Relaxed structures from a DFT study of interstitial H in amorphous InGaZnO4 of low density (5.24 g/cm³)

They can include metastable forms and reference structures, such as a clean host or a free molecule. Learned potentials proposed many of the starting structures, and made any amorphous part.

A periodic cell (Ga24HIn24O96Zn24, charge +1), relaxed in HSE06:
169
Lattice="13.4749 0 0 0 13.4749 0 0 0 13.4749" pbc="T T T"
O 8.442 3.522 0.049
O 2.73 5.564 0.19
O 9.45 12.243 0.227
Zn 11.859 6.012 0.268
O 10.965 1.357 0.494
O 5.142 7.811 0.539
O 1.374 8.814 0.503
O 10.255 6.923 0.56
O 11.616 4.148 0.788
H 4.56 8.545 0.766
Zn 10.494 8.797 0.882
O 13.314 13.455 0.942
In 1.28 6.849 1.076
O 2.828 0.467 1.175
O 8.774 9.522 1.373
Zn 0.3 10.1 1.395
In 9.838 2.874 1.584
O 1.39 3.861 1.745
O 7.401 6.171 1.836
Zn 8.846 12.892 1.929
Ga 1.318 13.062 1.899
O 12.022 9.458 2.017
Zn 9.377 6.14 2.111
O 12.941 6.392 2.132
Zn 11.856 0.712 2.159
Zn 5.5 6.811 2.24
O 1.376 11.321 2.369
O 7.23 11.779 2.377
O 9.014 1.168 2.496
In 12.963 4.176 2.468
O 5.179 4.921 2.496
O 2.655 6.673 2.588
In 3.176 4.513 2.782
O 9.189 4.294 2.907
Ga 8.334 10.351 2.895
Ga 3.385 0.928 2.955
O 11.683 2.506 2.96
In 7.107 4.583 3.393
In 11.912 7.756 3.437
O 9.655 11.587 3.506
O 1.796 0.195 3.585
O 4.927 0.216 3.644
O 3.582 2.605 3.574
In 11.697 10.921 3.569
O 12.309 12.887 3.613
O 10.095 6.897 3.699
Ga 6.19 12.394 3.73
O 4.978 7.629 3.942
Zn 8.201 1.563 4.163
O 6.769 2.765 4.174
Ga 3.211 7.135 4.249
O 8.025 9.275 4.358
O 13.181 4.263 4.538
O 0.126 10.144 4.531
O 5.552 10.836 4.464
In 1.423 11.765 4.497
O 11.071 9.333 4.63
Zn 5.114 2.091 4.672
O 2.983 5.355 4.792
In 11.108 3.168 4.853
O 7.434 13.184 5.033
O 7.741 5.657 5.106
O 12.992 7.277 5.205
In 6.181 8.739 5.161
Ga 9.494 6.192 5.315
O 2.315 8.264 5.342
Zn 9.148 12.125 5.374
O 9.559 1.996 5.455
Ga 9.51 9.204 5.536
In 12.325 0.079 5.593
Ga 0.544 8.745 5.612
O 10.88 5.044 5.726
Ga 12.665 5.575 5.776
O 2.93 11.73 5.927
Ga 4.606 11.11 5.985
O 12.422 2.02 6.075
Zn 0.53 3.086 6.127
O 0.491 12.591 6.246
Ga 3.236 4.575 6.382
O 9.706 7.66 6.433
O 10.607 12.884 6.526
O 5.376 1.48 6.558
O 4.694 9.393 6.593
O 9.194 10.619 6.639
Ga 6.602 0.131 6.673
O 2.408 2.921 6.686
O 5.04 4.411 6.683
O 6.847 7.738 6.914
In 6.843 5.565 7.014
O 13.473 4.727 7.147
Zn 2.905 8.684 7.15
O 5.694 12.082 7.121
In 9.728 1.203 7.297
O 0.945 9.174 7.381
In 2.025 12.562 7.631
Ga 5.604 2.921 7.687
O 7.308 3.457 7.804
O 2.603 5.589 7.815
O 7.911 0.4 7.905
O 8.768 5.681 7.94
Zn 8.797 7.587 8.117
Zn 10.153 11.326 8.15
Zn 5.648 8.498 8.21
Ga 2.697 2.38 8.468
O 10.14 2.878 8.556
Ga 0.983 5.037 8.638
Ga 8.759 4.086 8.768
O 3.721 8.173 8.799
O 2.336 0.66 8.92
O 3.583 11.598 8.904
Ga 5.406 11.643 8.9
O 5.998 6.082 8.983
In 0.111 9.902 9.023
O 4.396 2.855 9.096
O 10.199 0.204 9.224
In 3.986 6.16 9.221
O 6.137 10.005 9.314
O 0.809 11.848 9.322
O 1.442 3.39 9.367
O 11.743 10.86 9.365
O 12.672 1.215 9.61
O 0.215 6.291 9.644
Zn 12.464 12.793 9.625
Ga 8.274 13.161 9.65
O 8.861 11.407 9.651
Ga 10.97 1.816 9.813
O 8.767 8.469 9.775
O 6.392 12.79 9.904
Ga 7.794 10.004 10.111
Zn 0.547 2.157 10.526
O 8.24 4.312 10.51
Zn 3.647 9.054 10.547
Zn 6.939 5.834 10.626
In 2.583 12.392 10.569
O 3.369 5.124 10.856
O 13.405 8.972 10.932
In 4.604 3.481 11.241
Ga 0.579 7.013 11.201
O 4.997 7.854 11.226
Zn 5.751 0.423 11.267
O 8.367 0.541 11.338
O 2.657 10.461 11.402
O 10.485 2.251 11.514
In 11.815 10.416 11.511
O 6.147 2.215 11.591
O 2.214 7.783 11.589
In 8.198 2.631 11.679
Zn 9.183 8.048 11.667
O 11.865 12.616 11.684
O 4.031 13.313 11.81
O 7.52 9.825 11.945
O 1.376 0.084 11.954
O 7.76 6.867 12.128
O 0.146 2.93 12.204
O 5.711 5.087 12.234
Ga 1.396 9.47 12.26
In 10.139 0.201 12.439
In 3.984 6.499 12.389
Zn 6.395 8.354 12.434
O 10.37 9.381 12.421
O 3.111 2.609 12.475
Ga 13.405 12.741 12.745
Ga 2.919 0.836 12.845
O 0.056 6.235 12.785
Zn 11.859 2.806 12.873
O 0.039 10.869 12.854
In 1.616 3.948 13.116
Zn 8.642 10.622 13.239
In 7.38 5.281 13.473

A periodic cell (Ga24HIn24O96Zn24, charge +1), relaxed in r2SCAN:
169
Lattice="13.4749 0 0 0 13.4749 0 0 0 13.4749" pbc="T T T"
O 8.322 3.614 0.073
In 7.102 5.448 0.197
O 9.431 12.242 0.194
O 2.909 5.474 0.293
O 10.845 1.389 0.442
O 5.562 7.228 0.432
O 1.341 8.952 0.545
Zn 12.175 5.852 0.633
O 13.25 0.163 0.778
Zn 10.518 8.807 0.919
O 11.75 3.984 0.991
In 1.625 7.005 1.001
O 2.779 0.51 1.071
O 10.867 6.977 1.404
O 8.755 9.44 1.378
In 9.647 2.836 1.49
Zn 0.255 10.188 1.486
O 1.478 3.792 1.712
Ga 1.193 13.183 1.808
Zn 11.59 0.534 2.038
O 7.726 5.994 2.044
O 12.011 9.533 2.05
Zn 8.859 12.807 1.953
O 13.428 6.622 2.33
Zn 5.2 6.909 2.267
O 1.427 11.442 2.272
O 7.222 11.713 2.329
O 5.297 4.948 2.415
In 13.145 3.46 2.535
Zn 9.567 5.971 2.477
O 2.998 6.792 2.541
O 9.277 1.043 2.576
In 3.297 4.49 2.668
Ga 3.367 0.944 2.849
Ga 8.323 10.285 2.909
O 9.523 4.055 3.137
H 0.226 6.051 3.068
O 12.458 12.76 3.31
O 12.001 1.97 3.365
In 11.775 7.746 3.405
O 1.703 0.375 3.467
O 3.671 2.604 3.493
In 7.121 4.61 3.515
O 9.634 11.536 3.465
O 4.872 0.156 3.574
In 11.687 10.92 3.667
Ga 6.168 12.357 3.67
O 6.816 2.638 3.799
O 10.12 6.757 4.114
O 5.034 7.479 4.132
Zn 8.293 1.517 4.173
O 12.744 4.546 4.232
Ga 3.221 7.09 4.34
O 8.014 9.288 4.431
O 5.498 10.814 4.429
In 1.365 11.89 4.382
Zn 5.212 2.026 4.548
O 0.151 10.192 4.516
In 10.873 3.414 4.75
O 2.843 5.293 4.713
O 11.037 9.313 4.673
O 7.446 13.163 4.921
In 12.409 0.5 5.046
O 7.734 5.621 5.24
O 12.984 7.302 5.157
In 6.153 8.788 5.222
Zn 9.206 12.174 5.339
O 2.3 8.244 5.369
O 9.348 2.29 5.542
Ga 0.521 8.768 5.58
Ga 9.499 9.226 5.611
Ga 12.597 5.616 5.766
Ga 9.467 6.169 5.788
Ga 4.526 11.179 5.93
O 2.839 11.768 5.858
O 0.454 12.942 6.007
O 10.742 13.118 5.953
O 10.884 5.033 6.136
O 12.172 2.184 6.232
Ga 3.122 4.522 6.332
O 5.455 1.454 6.439
O 4.951 4.315 6.54
Ga 6.709 0.122 6.603
O 4.628 9.477 6.614
O 2.285 2.877 6.714
Zn 0.324 2.954 6.669
O 9.667 7.801 6.678
O 9.249 10.71 6.682
In 6.677 5.55 7.05
O 6.744 7.775 7.034
O 5.718 12.097 7.022
In 10.035 1.21 7.136
O 0.145 4.851 7.062
Zn 2.847 8.755 7.173
O 0.905 9.215 7.364
In 1.836 12.643 7.508
Ga 5.549 2.873 7.606
O 8.116 0.36 7.726
O 7.215 3.49 7.807
O 2.677 5.581 7.819
O 8.72 5.707 7.826
Zn 8.52 7.619 8.198
Zn 5.533 8.65 8.24
Zn 9.996 10.826 8.398
Ga 2.649 2.387 8.491
O 10.139 2.863 8.519
Ga 8.759 4.065 8.645
Ga 1.041 5.113 8.648
O 3.488 11.698 8.747
O 3.643 8.253 8.846
Ga 5.308 11.777 8.8
O 2.202 0.68 8.908
O 5.969 5.965 9.039
O 10.338 0.163 9.131
O 4.37 2.801 9.051
In 0.093 9.85 9.073
O 0.641 11.878 9.203
O 1.346 3.401 9.33
In 3.972 6.255 9.298
O 5.952 10.138 9.4
O 11.644 10.661 9.442
Zn 12.264 12.801 9.515
Ga 8.322 13.232 9.496
O 12.682 1.244 9.608
O 0.337 6.376 9.693
O 6.375 12.95 9.693
Ga 10.979 1.856 9.796
O 8.648 8.655 9.751
O 8.778 11.452 9.784
Ga 7.594 10.125 10.214
O 8.344 4.342 10.407
In 2.49 12.459 10.429
Zn 0.585 2.078 10.58
Zn 7.02 5.778 10.648
Zn 3.715 9.117 10.636
O 3.299 5.162 10.9
O 13.442 8.931 11.022
Zn 5.71 0.477 11.12
O 8.369 0.624 11.18
In 4.582 3.486 11.16
O 5.056 7.88 11.191
Ga 0.677 7.023 11.298
O 2.576 10.51 11.274
O 10.477 2.29 11.502
O 6.132 2.223 11.567
Zn 9.098 8.124 11.577
In 11.797 10.388 11.584
O 11.793 12.611 11.618
In 8.167 2.733 11.657
O 3.986 13.353 11.671
O 1.313 0.188 11.815
O 2.284 7.799 11.8
O 7.442 9.839 12.033
O 5.778 5.001 12.106
O 7.864 6.82 12.135
O 0.108 3.001 12.179
In 10.064 0.199 12.341
O 3.04 2.642 12.346
Ga 1.398 9.56 12.292
In 4.146 6.466 12.439
Zn 6.429 8.297 12.543
O 10.369 9.26 12.468
Ga 13.358 12.816 12.635
Ga 2.893 0.871 12.746
O 0.032 10.953 12.83
Zn 11.858 2.776 12.876
O 0.23 6.133 12.905
In 1.6 4.059 13.033
Zn 8.598 10.612 13.304

A periodic cell (Ga24HIn24O96Zn24, charge +1), relaxed in HSE06:
169
Lattice="13.4749 0 0 0 13.4749 0 0 0 13.4749" pbc="T T T"
O 8.357 3.609 0.047
O 2.862 5.508 0.245
In 7.151 5.452 0.16
O 9.401 12.257 0.177
O 5.568 7.201 0.419
O 10.878 1.373 0.473
O 1.392 8.943 0.515
Zn 12.134 5.877 0.592
O 13.335 0.098 0.779
Zn 10.518 8.812 0.911
O 11.78 4.005 0.963
In 1.579 6.996 0.988
O 2.84 0.465 1.07
O 10.84 6.979 1.408
O 8.764 9.459 1.381
In 9.625 2.801 1.489
Zn 0.28 10.149 1.462
O 1.474 3.805 1.748
Ga 1.283 13.108 1.797
Zn 8.832 12.821 1.937
Zn 11.755 0.535 2.001
O 7.737 5.885 2.028
O 12.028 9.526 2.043
Zn 5.094 6.926 2.229
O 13.406 6.632 2.34
O 1.436 11.382 2.311
O 7.21 11.701 2.342
O 9.078 1.088 2.521
In 13.11 3.507 2.531
O 5.207 4.988 2.495
Zn 9.578 5.906 2.486
O 2.931 6.776 2.545
In 3.244 4.478 2.763
Ga 3.394 0.927 2.853
Ga 8.328 10.295 2.912
O 9.649 4.014 3.121
H 0.227 6.086 3.081
O 12.045 1.956 3.349
O 12.467 12.743 3.342
In 11.743 7.738 3.392
O 1.75 0.317 3.452
O 3.647 2.585 3.514
In 7.008 4.671 3.545
O 9.638 11.553 3.451
O 4.907 0.175 3.571
In 11.683 10.91 3.642
Ga 6.18 12.36 3.687
O 6.779 2.723 3.894
O 10.102 6.75 4.101
O 4.986 7.547 4.092
Zn 8.254 1.578 4.177
O 12.789 4.521 4.27
Ga 3.192 7.118 4.33
O 7.99 9.305 4.429
O 5.486 10.835 4.449
In 1.345 11.885 4.407
Zn 5.189 2.019 4.579
O 10.986 9.309 4.608
O 0.108 10.22 4.583
In 10.901 3.393 4.76
O 2.845 5.325 4.754
O 7.444 13.172 4.94
In 12.399 0.491 5.059
O 7.719 5.631 5.245
O 12.948 7.314 5.152
In 6.128 8.803 5.204
Zn 9.218 12.187 5.326
O 2.263 8.249 5.367
O 9.374 2.272 5.535
Ga 0.49 8.768 5.594
Ga 9.483 9.224 5.593
Ga 12.584 5.628 5.767
Ga 9.463 6.168 5.77
Ga 4.513 11.187 5.948
O 2.825 11.768 5.874
O 0.473 12.982 6.01
O 10.744 13.13 5.979
O 10.878 5.034 6.114
O 12.193 2.19 6.204
Ga 3.125 4.554 6.369
O 5.458 1.463 6.472
Ga 6.706 0.125 6.616
Zn 0.34 2.991 6.607
O 4.948 4.351 6.585
O 4.61 9.477 6.603
O 2.299 2.905 6.722
O 9.666 7.799 6.653
O 9.277 10.711 6.659
O 6.738 7.784 7
O 5.705 12.11 7.032
In 10.009 1.209 7.142
O 0.14 4.87 7.058
In 6.691 5.563 7.062
Zn 2.832 8.742 7.173
O 0.878 9.166 7.385
In 1.846 12.671 7.508
Ga 5.553 2.891 7.62
O 8.105 0.37 7.745
O 7.214 3.513 7.818
O 2.66 5.6 7.849
O 8.728 5.71 7.827
Zn 8.529 7.627 8.174
Zn 5.532 8.655 8.219
Zn 10.005 10.848 8.381
Ga 2.657 2.397 8.492
O 10.134 2.854 8.523
Ga 8.768 4.069 8.642
Ga 1.018 5.119 8.65
O 3.66 8.227 8.829
O 3.505 11.718 8.752
Ga 5.322 11.778 8.811
O 2.223 0.688 8.897
O 5.988 6.007 9.034
O 10.342 0.167 9.125
O 4.374 2.809 9.06
In 0.084 9.879 9.056
O 0.655 11.886 9.181
O 1.36 3.415 9.328
In 3.994 6.241 9.295
O 5.978 10.138 9.374
O 11.653 10.683 9.44
Zn 12.274 12.812 9.522
Ga 8.33 13.229 9.508
O 12.674 1.253 9.638
O 0.253 6.312 9.724
O 8.653 8.653 9.737
O 6.395 12.931 9.717
Ga 10.968 1.848 9.801
O 8.783 11.449 9.766
Ga 7.607 10.122 10.201
O 8.353 4.322 10.405
In 2.507 12.452 10.423
Zn 0.557 2.146 10.567
Zn 7.029 5.76 10.643
Zn 3.677 9.078 10.622
O 3.359 5.141 10.887
O 13.428 8.947 10.982
Zn 5.733 0.449 11.152
O 8.409 0.629 11.184
In 4.603 3.465 11.175
O 5.034 7.87 11.206
Ga 0.637 7.028 11.283
O 2.573 10.508 11.259
O 10.498 2.276 11.516
O 6.15 2.208 11.561
Zn 9.112 8.129 11.556
In 11.803 10.38 11.569
O 11.805 12.6 11.638
In 8.175 2.722 11.655
O 2.256 7.796 11.728
O 4.004 13.329 11.67
O 1.348 0.143 11.829
O 7.452 9.829 12.017
O 5.8 4.983 12.115
O 7.876 6.823 12.124
O 0.143 2.992 12.217
Ga 1.399 9.543 12.26
In 10.089 0.202 12.363
O 3.082 2.619 12.387
In 4.157 6.441 12.429
Zn 6.421 8.29 12.525
O 10.391 9.253 12.454
Ga 13.388 12.779 12.624
Ga 2.919 0.839 12.746
O 0.031 10.92 12.816
Zn 11.861 2.794 12.876
O 0.181 6.205 12.904
In 1.64 4.004 13.087
Zn 8.571 10.62 13.31

A periodic cell (Ga24HIn24O96Zn24, charge +1), relaxed in r2SCAN:
169
Lattice="13.4749 0 0 0 13.4749 0 0 0 13.4749" pbc="T T T"
In 7.334 5.52 0.023
O 8.367 3.646 0.119
O 9.435 12.229 0.2
O 2.747 5.56 0.297
Zn 11.849 6.006 0.265
O 10.892 1.361 0.427
O 5.625 7.217 0.411
O 1.221 8.837 0.504
O 10.225 6.869 0.643
O 13.297 0.1 0.816
O 11.54 4.134 0.766
Zn 10.421 8.755 0.894
O 2.809 0.493 1.104
In 1.254 6.881 1.079
O 8.694 9.48 1.369
Zn 0.204 10.162 1.39
In 9.806 2.876 1.542
O 1.289 3.829 1.679
H 5.263 4.279 1.803
Ga 1.258 13.134 1.816
Zn 8.856 12.887 1.906
Zn 11.805 0.702 2.04
O 11.942 9.463 1.995
O 7.49 5.962 2.063
O 12.89 6.394 2.111
Zn 9.481 6.08 2.23
Zn 5.602 6.865 2.268
O 1.353 11.382 2.263
O 7.207 11.794 2.336
O 9.05 1.153 2.505
In 12.89 4.143 2.451
O 5.034 4.891 2.515
O 2.559 6.689 2.659
In 2.921 4.532 2.828
Ga 3.352 0.953 2.891
Ga 8.29 10.355 2.882
O 11.713 2.422 2.97
O 9.475 4.215 3.127
In 11.907 7.78 3.446
O 12.362 12.874 3.425
O 1.739 0.264 3.511
O 3.563 2.641 3.506
O 9.62 11.581 3.476
O 4.867 0.22 3.629
In 7.37 4.514 3.59
In 11.665 10.941 3.558
Ga 6.143 12.401 3.678
O 6.702 2.665 3.844
O 10.08 6.928 3.817
O 5.015 7.52 3.978
Zn 8.176 1.483 4.158
Ga 3.203 7.139 4.289
O 8.012 9.303 4.38
O 0.144 10.12 4.409
O 5.512 10.829 4.414
In 1.394 11.795 4.388
O 13.155 4.306 4.518
Zn 5.081 2.134 4.632
In 10.915 3.295 4.741
O 11.083 9.369 4.679
O 2.934 5.362 4.833
O 7.408 13.178 4.973
O 7.782 5.687 5.226
O 13.009 7.304 5.205
In 6.161 8.762 5.175
In 12.352 0.259 5.328
O 2.338 8.308 5.36
Zn 9.146 12.156 5.355
O 9.298 2.272 5.496
Ga 9.532 6.26 5.49
Ga 9.504 9.253 5.549
Ga 0.552 8.787 5.58
O 10.899 5.094 5.847
Ga 12.685 5.6 5.786
Ga 4.557 11.139 5.932
O 2.866 11.717 5.863
O 12.248 2.134 6.062
Zn 0.426 3.107 6.14
O 0.429 12.673 6.093
O 10.607 13.079 6.181
Ga 3.209 4.575 6.428
O 5.404 1.502 6.476
O 9.707 7.763 6.538
Ga 6.618 0.139 6.632
O 5.034 4.351 6.571
O 4.678 9.429 6.587
O 2.332 2.927 6.673
O 9.181 10.672 6.675
O 6.817 7.777 6.966
In 6.759 5.582 7.083
O 5.669 12.102 7.058
In 9.825 1.254 7.191
O 0.047 4.772 7.157
Zn 2.873 8.774 7.173
O 0.926 9.284 7.34
In 1.888 12.546 7.55
Ga 5.578 2.908 7.662
O 7.967 0.425 7.813
O 7.259 3.505 7.83
O 2.657 5.571 7.895
O 8.726 5.738 7.962
Zn 8.648 7.647 8.138
Zn 5.577 8.542 8.229
Ga 2.637 2.368 8.447
Zn 9.979 10.861 8.365
O 10.16 2.916 8.505
Ga 8.77 4.096 8.734
Ga 1.012 5.025 8.678
O 3.653 8.279 8.834
O 3.492 11.601 8.81
Ga 5.313 11.704 8.838
O 2.264 0.641 8.864
O 5.907 6.1 9
In 0.075 9.872 9.049
O 4.359 2.822 9.059
O 10.236 0.219 9.165
O 6.015 10.065 9.341
O 0.671 11.871 9.257
O 1.423 3.367 9.413
In 3.902 6.301 9.396
O 11.643 10.746 9.392
Zn 12.245 12.795 9.518
O 12.652 1.216 9.59
O 0.3 6.359 9.632
Ga 8.274 13.237 9.563
O 8.776 8.699 9.689
Ga 10.964 1.866 9.787
O 8.789 11.469 9.775
O 6.348 12.867 9.778
Ga 7.643 10.105 10.175
O 8.268 4.312 10.477
In 2.498 12.443 10.471
Zn 0.569 2.039 10.561
Zn 6.944 5.771 10.576
Zn 3.651 9.119 10.627
O 3.286 5.155 10.973
O 13.38 8.957 10.972
Zn 5.712 0.45 11.178
In 4.566 3.486 11.187
Ga 0.62 7.023 11.229
O 4.965 7.853 11.216
O 8.312 0.597 11.265
O 2.58 10.522 11.364
O 10.434 2.288 11.485
Zn 9.167 8.128 11.541
O 6.099 2.208 11.619
In 11.784 10.42 11.553
O 11.799 12.625 11.619
In 8.138 2.704 11.736
O 2.227 7.817 11.672
O 3.972 13.357 11.707
O 1.308 0.201 11.831
O 7.843 6.876 11.973
O 7.43 9.84 11.987
O 5.778 5.011 12.133
O 0.095 2.964 12.157
Ga 1.367 9.506 12.274
In 10.065 0.2 12.361
O 3.065 2.66 12.443
O 10.324 9.36 12.442
In 4.102 6.47 12.535
Zn 6.393 8.315 12.47
Ga 13.359 12.811 12.643
Ga 2.885 0.884 12.775
Zn 11.825 2.808 12.826
O 0.075 6.143 12.778
O 0.015 10.941 12.835
In 1.56 4.056 13.013
Zn 8.597 10.615 13.253

A periodic cell (Ga24HIn24O96Zn24, charge +1), relaxed in HSE06:
169
Lattice="13.4749 0 0 0 13.4749 0 0 0 13.4749" pbc="T T T"
In 7.32 5.495 0.034
O 8.381 3.64 0.113
O 2.683 5.585 0.227
Zn 11.809 6.024 0.249
O 9.391 12.253 0.18
O 10.922 1.36 0.432
O 5.616 7.185 0.404
O 1.27 8.837 0.491
O 11.538 4.147 0.747
O 10.206 6.905 0.656
O 13.314 0.039 0.851
Zn 10.427 8.793 0.886
In 1.223 6.883 1.047
O 2.818 0.47 1.125
O 8.702 9.511 1.376
Zn 0.235 10.142 1.38
In 9.823 2.873 1.532
O 1.288 3.823 1.689
H 5.226 4.223 1.847
Ga 1.286 13.089 1.837
Zn 8.824 12.901 1.891
O 11.963 9.472 2.005
Zn 11.851 0.719 2.061
O 7.463 5.913 2.071
O 12.873 6.403 2.102
Zn 9.456 6.099 2.225
Zn 5.575 6.82 2.261
O 1.351 11.352 2.318
In 12.88 4.173 2.424
O 7.196 11.797 2.35
O 9.019 1.174 2.471
O 4.95 4.886 2.484
O 2.492 6.652 2.656
Ga 3.35 0.946 2.906
O 11.712 2.458 2.943
In 2.881 4.518 2.879
Ga 8.29 10.369 2.89
O 9.497 4.214 3.108
In 11.886 7.779 3.43
O 1.751 0.238 3.524
O 3.54 2.631 3.524
O 9.621 11.593 3.472
O 12.335 12.882 3.481
O 4.878 0.233 3.621
In 7.436 4.498 3.614
In 11.665 10.944 3.556
Ga 6.136 12.404 3.688
O 6.701 2.689 3.848
O 10.073 6.926 3.814
O 4.978 7.553 3.942
Zn 8.171 1.489 4.14
Ga 3.174 7.152 4.256
O 7.987 9.316 4.381
O 5.497 10.845 4.428
In 1.386 11.803 4.435
O 13.194 4.332 4.474
O 0.107 10.169 4.489
Zn 5.082 2.137 4.627
O 11.046 9.367 4.631
In 10.945 3.279 4.733
O 2.948 5.383 4.847
O 7.402 13.188 4.98
O 7.814 5.663 5.243
O 12.989 7.321 5.181
In 6.133 8.762 5.152
O 2.311 8.308 5.343
Zn 9.157 12.168 5.345
In 12.345 0.234 5.393
O 9.334 2.248 5.469
Ga 9.555 6.255 5.489
Ga 9.49 9.251 5.536
Ga 0.532 8.79 5.589
Ga 12.705 5.606 5.746
O 10.926 5.087 5.81
Ga 4.549 11.142 5.949
O 2.867 11.738 5.891
O 12.308 2.144 5.993
Zn 0.472 3.13 6.089
O 0.451 12.702 6.138
O 10.593 13.094 6.234
Ga 3.226 4.611 6.446
O 5.415 1.523 6.478
O 9.709 7.766 6.526
Ga 6.604 0.143 6.634
O 5.045 4.389 6.602
O 4.659 9.424 6.566
O 9.208 10.679 6.649
O 2.37 2.954 6.675
O 6.801 7.772 6.93
O 0.092 4.796 7.105
In 6.782 5.595 7.09
O 5.655 12.114 7.069
In 9.762 1.262 7.199
Zn 2.861 8.726 7.166
O 0.907 9.221 7.363
In 1.921 12.587 7.576
Ga 5.589 2.928 7.661
O 7.937 0.429 7.832
O 7.274 3.509 7.817
O 2.669 5.604 7.91
O 8.746 5.734 7.968
Zn 8.684 7.641 8.14
Zn 5.583 8.566 8.199
Zn 10.004 10.963 8.328
Ga 2.657 2.389 8.445
O 10.153 2.906 8.496
Ga 8.774 4.096 8.734
Ga 1.008 5.056 8.651
O 3.68 8.254 8.818
O 3.512 11.645 8.833
O 2.269 0.672 8.879
Ga 5.331 11.712 8.854
O 5.946 6.089 9.009
In 0.069 9.903 9.028
O 4.377 2.825 9.061
O 10.211 0.222 9.162
O 6.043 10.072 9.315
O 0.7 11.877 9.255
O 1.431 3.399 9.379
In 3.953 6.288 9.396
O 11.659 10.791 9.38
Zn 12.289 12.807 9.544
O 12.635 1.229 9.596
O 0.216 6.312 9.635
Ga 8.27 13.233 9.584
O 8.758 8.658 9.712
O 8.784 11.462 9.749
Ga 10.939 1.853 9.783
O 6.36 12.86 9.811
Ga 7.659 10.088 10.166
Zn 0.533 2.124 10.513
O 8.275 4.28 10.475
In 2.511 12.425 10.499
Zn 6.965 5.751 10.595
Zn 3.611 9.07 10.621
O 13.352 8.984 10.93
O 3.348 5.128 10.952
Zn 5.726 0.413 11.236
In 4.586 3.455 11.194
Ga 0.563 7.03 11.2
O 4.938 7.821 11.228
O 8.339 0.602 11.28
O 2.575 10.505 11.36
O 10.446 2.282 11.484
In 11.78 10.42 11.533
O 6.111 2.186 11.628
O 2.175 7.816 11.605
Zn 9.164 8.114 11.561
O 11.809 12.62 11.638
In 8.138 2.693 11.747
O 3.983 13.322 11.741
O 1.331 0.14 11.877
O 7.843 6.854 12.005
O 7.423 9.826 11.976
O 5.792 4.974 12.148
O 0.12 2.966 12.164
Ga 1.354 9.488 12.251
In 10.085 0.209 12.378
O 10.326 9.377 12.429
O 3.094 2.624 12.463
In 4.119 6.422 12.532
Zn 6.38 8.295 12.461
Ga 13.367 12.778 12.668
Ga 2.892 0.847 12.795
Zn 11.832 2.823 12.813
O 0.005 6.234 12.767
O -0.001 10.91 12.834
In 1.599 3.991 13.051
Zn 8.569 10.623 13.251
